Relaxed crystal structures

Pb5Ti5O14 (P1), relaxed in r2SCAN+U:
{"group": "P1", "cell": {"a": 5.984, "b": 7.084, "c": 8.531, "alpha": 77.28, "beta": 72.55, "gamma": 82.97}, "sites": [["Pb", "1a", 0, 0, 0], ["Pb", "1a", 0.1809, 0.8261, 0.6362], ["Pb", "1a", 0.4118, 0.6263, 0.2192], ["Pb", "1a", 0.6119, 0.4287, 0.8151], ["Pb", "1a", 0.8041, 0.2217, 0.4086], ["Ti", "1a", 0.0508, 0.523, 0.0136], ["Ti", "1a", 0.227, 0.3495, 0.6018], ["Ti", "1a", 0.4349, 0.1352, 0.2091], ["Ti", "1a", 0.617, 0.9587, 0.7981], ["Ti", "1a", 0.8342, 0.7418, 0.4049], ["O", "1a", -0.0099, 0.2012, 0.6758], ["O", "1a", -0.0027, 0.682, 0.1818], ["O", "1a", 0.0919, 0.5851, 0.4852], ["O", "1a", 0.1906, 0.4904, 0.7849], ["O", "1a", 0.2019, 0.9861, 0.2852], ["O", "1a", 0.3009, 0.3759, 0.0864], ["O", "1a", 0.3985, 0.2872, 0.383], ["O", "1a", 0.42, 0.7749, 0.8882], ["O", "1a", 0.4811, 0.1855, 0.6855], ["O", "1a", 0.6007, 0.0796, 0.9834], ["O", "1a", 0.6085, 0.5835, 0.4812], ["O", "1a", 0.6922, 0.9775, 0.2859], ["O", "1a", 0.7958, 0.8845, 0.5874], ["O", "1a", 0.7959, 0.3962, 0.0804]]}

Pb3ZrTi2O9 (Pmm2), relaxed in r2SCAN+U:
{"group": "Pmm2", "cell": {"a": 3.971, "b": 11.809, "c": 4.356}, "sites": [["Pb", "1a", 0, 0, 0], ["Pb", "2g", 0, 0.3253, 0.0011], ["Zr", "1d", 0.5, 0.5, 0.5589], ["Ti", "2h", 0.5, 0.1623, 0.5514], ["O", "1b", 0, 0.5, 0.6602], ["O", "1c", 0.5, 0, 0.6524], ["O", "1d", 0.5, 0.5, 0.1102], ["O", "2g", 0, 0.1626, 0.6435], ["O", "2h", 0.5, 0.1631, 0.1496], ["O", "2h", 0.5, 0.3233, 0.648]]}

PbTi2O5 (Pmmn), relaxed in r2SCAN+U:
{"group": "Pmmn", "origin": 2, "cell": {"a": 3.752, "b": 11.609, "c": 5.044}, "sites": [["Pb", "2a", 0.25, 0.25, 0.1244], ["Ti", "4e", 0.25, 0.5951, 0.3937], ["O", "2b", 0.25, 0.75, 0.5282], ["O", "4e", 0.25, 0.0741, 0.49], ["O", "4e", 0.25, 0.6152, 0.0584]]}

PbTi2SnO6 (Amm2), relaxed in r2SCAN+U:
{"group": "Amm2", "cell": {"a": 3.825, "b": 7.616, "c": 9.242}, "sites": [["Pb", "2a", 0, 0, 0], ["Ti", "4e", 0.5, 0.2513, 0.2698], ["Sn", "2a", 0, 0, 0.4761], ["O", "2b", 0.5, 0, 0.3413], ["O", "2b", 0.5, 0, 0.8172], ["O", "4d", 0, 0.2373, 0.3281], ["O", "4e", 0.5, 0.2271, 0.084]]}

Pb4Ti3TeO13 (R3m), relaxed in r2SCAN+U:
{"group": "R3m", "cell": {"a": 7.313, "c": 18.039}, "sites": [["Pb", "3a", 0, 0, 0], ["Pb", "9b", 0.1626, 0.8374, 0.834], ["Ti", "9b", 0.1649, 0.8351, 0.3368], ["Te", "3a", 0, 0, 0.5041], ["O", "3a", 0, 0, 0.1281], ["O", "9b", 0.1253, 0.8747, 0.4446], ["O", "9b", 0.1293, 0.8707, 0.696], ["O", "9b", 0.2063, 0.7937, 0.2289], ["O", "9b", 0.2081, 0.7919, 0.9815]]}

Pb4Ti3TeO13 (R3m), relaxed in r2SCANh:
{"group": "R3m", "cell": {"a": 7.287, "c": 17.965}, "sites": [["Pb", "3a", 0, 0, 0], ["Pb", "9b", 0.1625, 0.8375, 0.8336], ["Ti", "9b", 0.1647, 0.8353, 0.3373], ["Te", "3a", 0, 0, 0.5048], ["O", "3a", 0, 0, 0.128], ["O", "9b", 0.1249, 0.8751, 0.4451], ["O", "9b", 0.1293, 0.8707, 0.6967], ["O", "9b", 0.2066, 0.7934, 0.2296], ["O", "9b", 0.2085, 0.7915, 0.9825]]}

Pb5Zr2Ti3O15 (Pmm2), relaxed in r2SCAN+U:
{"group": "Pmm2", "cell": {"a": 3.99, "b": 19.777, "c": 4.345}, "sites": [["Pb", "1a", 0, 0, 0], ["Pb", "2g", 0, 0.2094, -0.0001], ["Pb", "2g", 0, 0.4034, -0.0018], ["Zr", "2h", 0.5, 0.1048, 0.4401], ["Ti", "1d", 0.5, 0.5, 0.4467], ["Ti", "2h", 0.5, 0.3065, 0.4473], ["O", "1b", 0, 0.5, 0.3575], ["O", "1c", 0.5, 0, 0.3594], ["O", "1d", 0.5, 0.5, 0.8488], ["O", "2g", 0, 0.105, 0.3412], ["O", "2g", 0, 0.3063, 0.3564], ["O", "2h", 0.5, 0.1038, 0.8909], ["O", "2h", 0.5, 0.2106, 0.3501], ["O", "2h", 0.5, 0.3061, 0.85], ["O", "2h", 0.5, 0.4034, 0.3458]]}

Pb8Ti8O23 (Pm), relaxed in r2SCAN+U:
{"group": "Pm", "cell": {"a": 11.626, "b": 3.878, "c": 12.365, "beta": 111}, "sites": [["Pb", "1a", 0, 0, 0], ["Pb", "1a", 0.123, 0, 0.7565], ["Pb", "1a", 0.2516, 0, 0.5049], ["Pb", "1a", 0.3752, 0, 0.2537], ["Pb", "1a", 0.4993, 0, 0.0043], ["Pb", "1a", 0.6279, 0, 0.7559], ["Pb", "1a", 0.7531, 0, 0.5075], ["Pb", "1a", 0.8759, 0, 0.2547], ["Ti", "1b", 0.019, 0.5, 0.5158], ["Ti", "1b", 0.1417, 0.5, 0.2647], ["Ti", "1b", 0.2645, 0.5, 0.014], ["Ti", "1b", 0.3921, 0.5, 0.7655], ["Ti", "1b", 0.5194, 0.5, 0.5172], ["Ti", "1b", 0.6429, 0.5, 0.267], ["Ti", "1b", 0.7674, 0.5, 0.0169], ["Ti", "1b", 0.8984, 0.5, 0.7697], ["O", "1a", 0.0528, 0, 0.5413], ["O", "1a", 0.1782, 0, 0.2899], ["O", "1a", 0.301, 0, 0.0388], ["O", "1a", 0.4276, 0, 0.7902], ["O", "1a", 0.556, 0, 0.5416], ["O", "1a", 0.6787, 0, 0.2892], ["O", "1a", 0.8036, 0, 0.0375], ["O", "1b", -0.0094, 0.5, 0.1646], ["O", "1b", 0.1161, 0.5, 0.4149], ["O", "1b", 0.1114, 0.5, 0.912], ["O", "1b", 0.24, 0.5, 0.1636], ["O", "1b", 0.2412, 0.5, 0.6642], ["O", "1b", 0.364, 0.5, 0.915], ["O", "1b", 0.3683, 0.5, 0.4162], ["O", "1b", 0.4918, 0.5, 0.6657], ["O", "1b", 0.4915, 0.5, 0.1663], ["O", "1b", 0.6178, 0.5, 0.4161], ["O", "1b", 0.616, 0.5, 0.9166], ["O", "1b", 0.7414, 0.5, 0.1647], ["O", "1b", 0.7461, 0.5, 0.6681], ["O", "1b", 0.8651, 0.5, 0.9124], ["O", "1b", 0.868, 0.5, 0.4149], ["O", "1b", 0.9894, 0.5, 0.6656]]}

Pb5HfTi4O15 (Cm), relaxed in r2SCAN+U:
{"group": "Cm", "cell": {"a": 10.214, "b": 5.551, "c": 11.894, "beta": 101.87}, "sites": [["Pb", "2a", 0, 0, 0], ["Pb", "2a", 0.1936, 0, 0.6108], ["Pb", "2a", 0.3941, 0, 0.2102], ["Pb", "2a", 0.5966, 0, 0.808], ["Pb", "2a", 0.7908, 0, 0.4148], ["Hf", "2a", 0.716, 0, 0.1188], ["Ti", "2a", 0.1075, 0, 0.3196], ["Ti", "2a", 0.3221, 0, 0.918], ["Ti", "2a", 0.5118, 0, 0.5184], ["Ti", "2a", 0.9143, 0, 0.7155], ["O", "2a", 0.1553, 0, 0.8354], ["O", "2a", 0.3479, 0, 0.4382], ["O", "2a", 0.5382, 0, 0.0236], ["O", "2a", 0.7505, 0, 0.6323], ["O", "2a", 0.9418, 0, 0.2362], ["O", "4b", 0.0008, 0.2493, 0.6349], ["O", "4b", 0.0967, 0.2506, 0.4359], ["O", "4b", 0.1956, 0.2411, 0.2399], ["O", "4b", 0.3036, 0.2436, 0.0329], ["O", "4b", 0.402, 0.2531, 0.8319]]}

Pb2ZrTiO6 (P4mm), relaxed in r2SCAN+U:
{"group": "P4mm", "cell": {"a": 5.652, "c": 4.317}, "sites": [["Pb", "2c", 0.5, 0, 0], ["Zr", "1a", 0, 0, 0.4381], ["Ti", "1b", 0.5, 0.5, 0.4481], ["O", "1a", 0, 0, 0.8952], ["O", "1b", 0.5, 0.5, 0.8531], ["O", "4d", 0.2582, 0.2582, 0.3539]]}

Pb5ZrTi4O15 (Cmm2), relaxed in r2SCAN+U:
{"group": "Cmm2", "cell": {"a": 5.537, "b": 27.698, "c": 4.362}, "sites": [["Pb", "2a", 0, 0, 0], ["Pb", "4e", 0, 0.2004, -0.0058], ["Pb", "4e", 0, 0.3974, 0.9959], ["Zr", "2b", 0, 0.5, 0.4425], ["Ti", "4e", 0, 0.1025, 0.4475], ["Ti", "4e", 0, 0.2991, 0.4458], ["O", "2b", 0, 0.5, 0.894], ["O", "4c", 0.25, 0.25, 0.3516], ["O", "4e", 0, 0.103, 0.8488], ["O", "4e", 0, 0.2998, 0.8471], ["O", "8f", 0.2404, 0.0528, 0.353], ["O", "8f", 0.2484, 0.3485, 0.3484]]}

CaPbTi2O6 (Amm2), relaxed in r2SCAN+U:
{"group": "Amm2", "cell": {"a": 3.756, "b": 7.561, "c": 8.997}, "sites": [["Ca", "2a", 0, 0, 0], ["Pb", "2a", 0, 0, 0.4774], ["Ti", "4e", 0.5, 0.2454, 0.713], ["O", "2b", 0.5, 0, 0.1839], ["O", "2b", 0.5, 0, 0.6357], ["O", "4d", 0, 0.2458, 0.6546], ["O", "4e", 0.5, 0.2039, 0.9053]]}

SrPbTi2O6 (Amm2), relaxed in r2SCAN+U:
{"group": "Amm2", "cell": {"a": 3.908, "b": 7.809, "c": 8.109}, "sites": [["Sr", "2a", 0, 0, 0], ["Pb", "2a", 0, 0, 0.5209], ["Ti", "4e", 0.5, 0.2539, 0.7497], ["O", "2b", 0.5, 0, 0.2259], ["O", "2b", 0.5, 0, 0.7122], ["O", "4d", 0, 0.2431, 0.7204], ["O", "4e", 0.5, 0.2344, 0.9717]]}

Pb2HfTiO6 (I4mm), relaxed in r2SCAN+U:
{"group": "I4mm", "cell": {"a": 5.679, "c": 8.292}, "sites": [["Pb", "4b", 0, 0.5, 0], ["Hf", "2a", 0, 0, 0.2237], ["Ti", "2a", 0, 0, 0.7221], ["O", "2a", 0, 0, 0.4582], ["O", "2a", 0, 0, 0.9428], ["O", "8c", 0.2439, 0.2439, 0.6894]]}
